Relaxed crystal structures

Ti3FeN (Pm-3m), relaxed in r2SCAN:
{"group": "Pm-3m", "cell": {"a": 4.073}, "sites": [["Fe", "1a", 0, 0, 0], ["Ti", "3c", 0, 0.5, 0.5], ["N", "1b", 0.5, 0.5, 0.5]]}

Ti3FeN (Pm-3m), relaxed in PBEsol:
{"group": "Pm-3m", "cell": {"a": 4.027}, "sites": [["Fe", "1a", 0, 0, 0], ["Ti", "3c", 0, 0.5, 0.5], ["N", "1b", 0.5, 0.5, 0.5]]}

Ti3CoN (Pm-3m), relaxed in r2SCAN:
{"group": "Pm-3m", "cell": {"a": 4.052}, "sites": [["Co", "1a", 0, 0, 0], ["Ti", "3c", 0, 0.5, 0.5], ["N", "1b", 0.5, 0.5, 0.5]]}

Ti3MnN (Pm-3m), relaxed in r2SCAN:
{"group": "Pm-3m", "cell": {"a": 4.114}, "sites": [["Mn", "1a", 0, 0, 0], ["Ti", "3c", 0, 0.5, 0.5], ["N", "1b", 0.5, 0.5, 0.5]]}

Ti3CrN (Pm-3m), relaxed in r2SCAN:
{"group": "Pm-3m", "cell": {"a": 4.131}, "sites": [["Cr", "1a", 0, 0, 0], ["Ti", "3c", 0, 0.5, 0.5], ["N", "1b", 0.5, 0.5, 0.5]]}

Ti3CoB (Pm-3m), relaxed in r2SCAN:
{"group": "Pm-3m", "cell": {"a": 4.221}, "sites": [["Co", "1a", 0, 0, 0], ["Ti", "3c", 0, 0.5, 0.5], ["B", "1b", 0.5, 0.5, 0.5]]}

MgTi3B (Pm-3m), relaxed in r2SCAN:
{"group": "Pm-3m", "cell": {"a": 4.356}, "sites": [["Mg", "1a", 0, 0, 0], ["Ti", "3c", 0, 0.5, 0.5], ["B", "1b", 0.5, 0.5, 0.5]]}

Ti3PbN (Pm-3m), relaxed in r2SCAN:
{"group": "Pm-3m", "cell": {"a": 4.24}, "sites": [["Pb", "1a", 0, 0, 0], ["Ti", "3c", 0, 0.5, 0.5], ["N", "1b", 0.5, 0.5, 0.5]]}

Ti3BiN (Pm-3m), relaxed in r2SCAN:
{"group": "Pm-3m", "cell": {"a": 4.252}, "sites": [["Bi", "1a", 0, 0, 0], ["Ti", "3c", 0, 0.5, 0.5], ["N", "1b", 0.5, 0.5, 0.5]]}
